Relaxed structures: I41/amd WB(001) on I41/amd YSi2(001)

8 cells of WB(001) on 5 of YSi2(001), with [110] along [2-10]; the film is strained by +0.1% and +0.1% in the plane and +0.1% along its normal. The learned potential PET-MAD placed the film on the substrate, for up to three pairs of terminations. DFT then relaxed up to 6 Å on each side of the interface, with the rest of the substrate held and the rest of the film rigid, and the same atoms of each slab alone.

The interface (48 B, 40 Si, 48 W and 20 Y atoms), relaxed in r2SCAN+rVV10:
156
Lattice="3.9527 7.9054 0 -7.9054 3.9527 0 0 0 40.32" pbc="T T F"
Si -5.926 3.947 7.309
Si -1.973 3.947 7.309
Si -5.926 7.899 7.309
Si -1.973 7.9 7.309
Si 1.979 7.9 7.309
Y -3.948 1.973 8.405
Y 0.004 1.974 8.405
Y -3.948 5.926 8.405
Y 0.004 5.926 8.405
Y -3.948 9.879 8.405
Si -5.926 3.949 9.596
Si -1.973 3.949 9.596
Si -5.926 7.902 9.596
Si -1.973 7.902 9.596
Si 1.98 7.902 9.596
Si -1.973 1.973 10.845
Si -5.926 5.926 10.845
Si -1.973 5.926 10.845
Si 1.98 5.926 10.845
Si -1.973 9.879 10.845
Y -3.953 3.951 12.037
Y 0 3.952 12.037
Y -3.953 7.904 12.037
Y 0 7.904 12.037
Y 3.953 7.904 12.037
Si -1.976 1.976 13.154
Si -5.929 5.929 13.154
Si -1.976 5.929 13.154
Si 1.976 5.929 13.154
Si -1.976 9.882 13.154
Si -3.953 1.976 14.406
Si 0 1.976 14.406
Si -3.953 5.929 14.406
Si 0 5.929 14.406
Si -3.953 9.882 14.406
Y -5.93 3.963 15.506
Y -1.988 7.889 15.512
Y -1.972 3.935 15.595
Y -5.904 7.916 15.55
Y 1.995 7.898 15.581
Si -3.944 5.943 16.732
Si -0.118 9.818 16.726
Si -3.883 9.945 16.733
Si 0.037 2.048 16.79
Si 0.026 5.858 16.807
Si -4 3.919 17.894
Si -7.837 3.964 18.024
Si -0.034 7.893 18.017
Si -3.927 7.968 17.951
Si 0.018 3.953 18.223
Y -2.079 1.899 18.887
Y -1.992 6.138 19.007
Y -5.821 5.88 19.122
Y 2.087 5.895 19.07
Y -1.991 9.936 19.412
Si -3.59 4.182 20.177
Si -0.144 0.49 20.345
Si -4.112 7.814 20.308
Si -1.083 3.914 20.425
Si 0.465 7.707 20.381
B 2.168 8.158 21.74
B -6.702 5.199 21.786
B -3.744 6.179 21.757
B -4.747 9.179 21.788
B -2.757 3.217 21.855
B 0.233 4.249 21.925
B -0.816 7.162 21.866
B -1.779 10.128 21.979
W -0.791 2.231 22.293
W -4.757 4.208 22.309
W 1.203 6.207 22.348
W -5.708 7.181 22.281
W -2.747 8.161 22.334
W 0.192 9.169 22.349
W -1.796 5.238 22.395
W -3.749 11.085 22.363
W -2.77 3.228 24.189
W 0.197 4.208 24.203
W -6.724 5.208 24.169
W -3.777 6.195 24.176
W -0.773 7.194 24.201
W 2.173 8.169 24.173
W -4.749 9.136 24.176
W -1.771 10.144 24.227
B -0.79 2.236 24.864
B -4.75 4.217 24.878
B -1.783 5.21 24.877
B 1.19 6.187 24.869
B -5.74 7.178 24.861
B -2.764 8.165 24.874
B 0.2 9.162 24.881
B -3.757 11.123 24.87
B -2.27 1.743 25.907
B 0.692 2.727 25.911
B -6.23 3.726 25.918
B -3.265 4.711 25.905
B -0.3 5.696 25.916
B 2.667 6.68 25.899
B -4.252 7.671 25.905
B -1.287 8.661 25.934
W -0.298 0.752 26.609
W -4.242 2.737 26.62
W -1.288 3.716 26.613
W 1.681 4.709 26.613
W -5.239 5.699 26.609
W -2.281 6.683 26.614
W 0.698 7.673 26.612
W -3.271 9.644 26.617
W -2.274 1.742 28.392
W 0.69 2.731 28.392
W -6.227 3.719 28.392
W -3.263 4.707 28.392
W -0.298 5.695 28.392
W 2.667 6.683 28.392
W -4.251 7.671 28.392
W -1.286 8.659 28.392
B -0.299 0.756 29.087
B -4.252 2.732 29.087
B -1.287 3.72 29.087
B 1.677 4.709 29.087
B -5.24 5.697 29.087
B -2.276 6.685 29.087
B 0.689 7.673 29.087
B -3.264 9.649 29.087
B -0.794 2.238 30.172
B -4.747 4.215 30.172
B -1.783 5.203 30.172
B 1.182 6.191 30.172
B -5.735 7.179 30.172
B -2.771 8.167 30.172
B 0.194 9.155 30.172
B -3.759 11.132 30.172
W -2.769 3.225 30.808
W 0.196 4.214 30.808
W -6.721 5.202 30.808
W -3.757 6.19 30.808
W -0.792 7.178 30.808
W 2.172 8.166 30.808
W -4.745 9.154 30.808
W -1.781 10.143 30.808
W -0.794 2.237 32.625
W -4.747 4.213 32.625
W -1.783 5.201 32.625
W 1.182 6.189 32.625
W -5.735 7.178 32.625
W -2.771 8.166 32.625
W 0.194 9.154 32.625
W -3.759 11.13 32.625
B -2.772 3.225 33.113
B 0.193 4.213 33.113
B -6.725 5.202 33.113
B -3.76 6.19 33.113
B -0.796 7.178 33.113
B 2.169 8.166 33.113
B -4.748 9.154 33.113
B -1.784 10.143 33.113

The strained slab of I41/amd WB(001) alone (48 B and 48 W atoms), relaxed in r2SCAN+rVV10:
96
Lattice="3.9527 7.9054 0 -7.9054 3.9527 0 0 0 25.6" pbc="T T F"
B -2.773 3.165 7.206
B 0.192 4.153 7.206
B -6.725 5.141 7.206
B -3.761 6.13 7.206
B -0.796 7.118 7.206
B 2.168 8.106 7.206
B -4.749 9.094 7.206
B -1.784 10.082 7.206
W -0.796 2.177 7.665
W -4.749 4.153 7.665
W -1.784 5.141 7.665
W 1.18 6.13 7.665
W -5.737 7.118 7.665
W -2.773 8.106 7.665
W 0.192 9.094 7.665
W -3.761 11.071 7.665
W -2.773 3.165 9.486
W 0.192 4.153 9.486
W -6.725 5.141 9.485
W -3.761 6.13 9.486
W -0.796 7.118 9.486
W 2.168 8.106 9.486
W -4.749 9.094 9.486
W -1.784 10.082 9.486
B -0.796 2.177 10.162
B -4.749 4.153 10.162
B -1.784 5.141 10.162
B 1.18 6.13 10.162
B -5.737 7.118 10.162
B -2.773 8.106 10.162
B 0.192 9.094 10.162
B -3.761 11.071 10.162
B -2.279 1.683 11.215
B 0.686 2.671 11.215
B -6.231 3.659 11.215
B -3.267 4.647 11.215
B -0.302 5.636 11.215
B 2.662 6.624 11.215
B -4.255 7.612 11.215
B -1.29 8.6 11.215
W -0.302 0.695 11.911
W -4.255 2.671 11.911
W -1.29 3.659 11.911
W 1.674 4.647 11.911
W -5.243 5.636 11.91
W -2.279 6.624 11.911
W 0.686 7.612 11.911
W -3.267 9.588 11.911
W -2.278 1.683 13.684
W 0.686 2.671 13.684
W -6.231 3.659 13.684
W -3.266 4.647 13.684
W -0.302 5.635 13.684
W 2.663 6.624 13.684
W -4.255 7.612 13.684
W -1.29 8.6 13.684
B -0.303 0.696 14.38
B -4.256 2.673 14.38
B -1.291 3.661 14.38
B 1.673 4.649 14.38
B -5.244 5.637 14.38
B -2.28 6.625 14.38
B 0.685 7.614 14.38
B -3.268 9.59 14.38
B -0.798 2.179 15.464
B -4.751 4.155 15.464
B -1.786 5.143 15.464
B 1.178 6.131 15.464
B -5.739 7.12 15.464
B -2.775 8.108 15.464
B 0.19 9.096 15.464
B -3.763 11.072 15.464
W -2.773 3.166 16.1
W 0.192 4.154 16.1
W -6.725 5.142 16.1
W -3.761 6.13 16.1
W -0.796 7.118 16.1
W 2.168 8.107 16.1
W -4.749 9.095 16.1
W -1.785 10.083 16.1
W -0.798 2.177 17.917
W -4.751 4.153 17.917
W -1.787 5.142 17.917
W 1.178 6.13 17.917
W -5.739 7.118 17.917
W -2.775 8.106 17.917
W 0.19 9.094 17.917
W -3.763 11.071 17.917
B -2.776 3.166 18.405
B 0.189 4.154 18.405
B -6.729 5.142 18.405
B -3.764 6.13 18.405
B -0.799 7.118 18.405
B 2.165 8.107 18.405
B -4.752 9.095 18.405
B -1.788 10.083 18.405
